Relaxed point defects in Sc2BeTe4 (Pnma)

Each is one defect in a periodic cell, named by the atoms that it adds and removes. Nearby atoms may have rearranged, and its site needn't be the most stable one. Unless it was free, the lattice is the bulk crystal's, which may come from another functional.

One interstitial H atom (Be8HSc16Te32, charge +1), relaxed in r2SCAN+rVV10:
57
Lattice="0 8.2527 -6.6914 0 8.2527 6.6914 14.2801 0 0" pbc="T T T"
Te 9.467 8.335 -5.062
Te 5.887 6.212 -4.988
Te 2.379 8.347 -5.013
Te 13.201 10.317 -4.973
H 5.953 8.634 -4.942
Be 1.222 10.325 -4.081
Sc 10.763 10.326 -3.395
Sc 3.488 6.195 -3.33
Sc 7.222 8.171 -3.221
Sc 7.177 12.426 -3.245
Be 13.047 6.193 -2.646
Te 1.067 6.19 -1.752
Te 4.776 4.203 -1.674
Te 11.904 4.199 -1.722
Te 4.784 8.187 -1.662
Te 11.908 8.181 -1.726
Te 1.246 10.321 -1.658
Te 8.4 10.312 -1.712
Te 11.908 12.461 -1.727
Te 8.234 6.13 -1.579
Te 4.774 12.461 -1.643
Te 8.224 14.486 -1.604
Be 5.91 6.187 -0.727
Be 5.91 14.46 -0.736
Sc 3.51 2.081 -0.07
Sc 14.262 4.132 -0.019
Sc 10.713 6.191 -0.018
Sc 14.276 8.261 -0.033
Sc 3.586 10.317 0.019
Sc 14.278 12.386 -0.034
Sc 10.696 14.452 -0.035
Be 8.426 2.074 0.646
Be 8.364 10.32 0.714
Te 6.068 2.147 1.489
Te 9.473 4.06 1.635
Te 13.056 6.199 1.626
Te 9.505 8.322 1.618
Te 6.057 10.326 1.588
Te 9.499 12.32 1.616
Te 13.045 14.446 1.62
Te 2.359 4.061 1.675
Te 5.896 6.133 1.701
Te 2.358 8.322 1.684
Te 13.198 10.325 1.692
Te 2.359 12.315 1.685
Be 1.212 10.317 2.588
Sc 7.137 8.255 3.299
Sc 10.769 10.322 3.274
Sc 7.152 12.367 3.322
Sc 3.513 6.19 3.357
Be 13.058 6.199 4.051
Te 1.078 6.199 4.944
Te 8.398 10.308 4.926
Te 4.775 8.196 5.021
Te 11.913 8.192 4.967
Te 1.186 10.323 5.009
Sc 14.269 8.254 6.672

One interstitial H atom (Be8HSc16Te32, charge -1), relaxed in r2SCAN+rVV10:
57
Lattice="0 8.2527 -6.6914 0 8.2527 6.6914 14.2801 0 0" pbc="T T T"
Te 9.463 8.335 -5.051
Te 5.885 6.166 -4.944
Te 2.409 8.211 -4.891
Te 13.086 10.317 -4.891
Be 1.216 10.311 -4.225
Sc 7.11 12.366 -3.351
Sc 7.131 4.113 -3.313
Sc 7.108 8.262 -3.349
Sc 10.68 10.317 -3.331
Sc 3.534 6.102 -3.225
Be 13.064 6.155 -2.689
Te 11.966 4.169 -1.695
Te 1.051 6.107 -1.713
Te 11.901 8.14 -1.742
Te 1.238 10.318 -1.694
Te 8.345 10.314 -1.681
Te 11.901 12.491 -1.74
Te 4.788 4.137 -1.567
Te 8.201 6.194 -1.603
Te 4.777 8.157 -1.619
Te 4.779 12.47 -1.622
Te 8.201 14.434 -1.6
Be 5.907 6.164 -0.682
Be 5.905 14.464 -0.683
Sc -0.001 8.235 -0.059
Sc 0.001 12.398 -0.06
Sc 10.689 6.156 -0.039
Sc 3.582 10.315 0.001
Sc 10.69 14.479 -0.04
Sc 0.14 0.23 0.064
Sc 3.309 2.063 0.103
Sc 0.136 3.894 0.061
H 1.233 2.062 0.584
Be 8.273 2.062 0.728
Be 8.353 10.315 0.755
Te 5.981 2.06 1.632
Te 9.462 4.042 1.638
Te 13.077 6.127 1.577
Te 2.373 8.281 1.613
Te 6.045 10.313 1.643
Te 13.147 10.317 1.599
Te 2.373 12.348 1.613
Te 13.077 14.499 1.576
Te 5.885 6.212 1.748
Te 9.502 8.315 1.662
Te 9.501 12.314 1.659
Te 2.406 4.165 1.804
Be 1.201 10.312 2.398
Sc 10.778 10.315 3.331
Sc 7.131 8.262 3.382
Sc 3.537 6.27 3.467
Be 13.066 6.224 4.004
Te 1.246 10.313 4.777
Te 1.055 6.269 4.978
Te 11.972 8.211 4.997
Te 8.399 10.314 4.99
Te 4.783 8.238 5.123

One interstitial H atom (Be8HSc16Te32, atomic moments summing to 0.7 μB), loosely relaxed in r2SCAN+rVV10:
57
Lattice="0 8.2527 -6.6914 0 8.2527 6.6914 14.2801 0 0" pbc="T T T"
Te 9.479 8.335 -5.084
Te 2.37 8.347 -5.005
Te 13.202 10.317 -4.975
H 6.09 8.436 -4.922
Be 1.216 10.325 -4.068
Sc 10.74 10.313 -3.391
Sc 7.143 4.195 -3.341
Sc 3.501 6.198 -3.323
Sc 7.132 8.255 -3.339
Sc 7.158 12.328 -3.326
Be 13.053 6.192 -2.656
Te 1.213 2.069 -1.663
Te 4.776 4.227 -1.651
Te 11.91 4.209 -1.717
Te 1.062 6.192 -1.741
Te 4.761 8.196 -1.655
Te 11.921 8.182 -1.723
Te 8.396 10.309 -1.699
Te 4.773 12.445 -1.662
Te 11.913 12.459 -1.729
Te 8.228 6.205 -1.605
Te 1.254 10.323 -1.641
Te 8.211 14.451 -1.644
Be 5.912 14.448 -0.765
Be 5.92 6.218 -0.726
Sc 10.663 14.447 -0.056
Sc 3.56 2.082 -0.03
Sc 14.265 4.129 -0.013
Sc 10.675 6.205 -0.038
Sc 0.001 8.265 -0.018
Sc 3.617 10.321 0.036
Sc 14.276 12.385 -0.03
Be 8.408 2.08 0.658
Be 8.37 10.33 0.725
Te 6.063 2.155 1.505
Te 9.499 4.054 1.631
Te 13.041 6.196 1.616
Te 9.51 8.332 1.637
Te 6.07 10.34 1.616
Te 9.499 12.333 1.637
Te 13.033 14.445 1.608
Te 2.353 4.061 1.684
Te 5.9 6.171 1.71
Te 2.359 8.329 1.689
Te 13.195 10.325 1.698
Te 2.353 12.312 1.689
Te 5.845 14.394 1.676
Be 1.208 10.318 2.601
Sc 7.138 8.256 3.309
Sc 10.749 10.332 3.292
Sc 3.541 6.19 3.358
Be 13.062 6.198 4.044
Te 1.079 6.196 4.947
Te 8.386 10.325 4.931
Te 4.777 8.196 5.021
Te 11.917 8.187 4.968
Sc 14.274 8.253 6.669
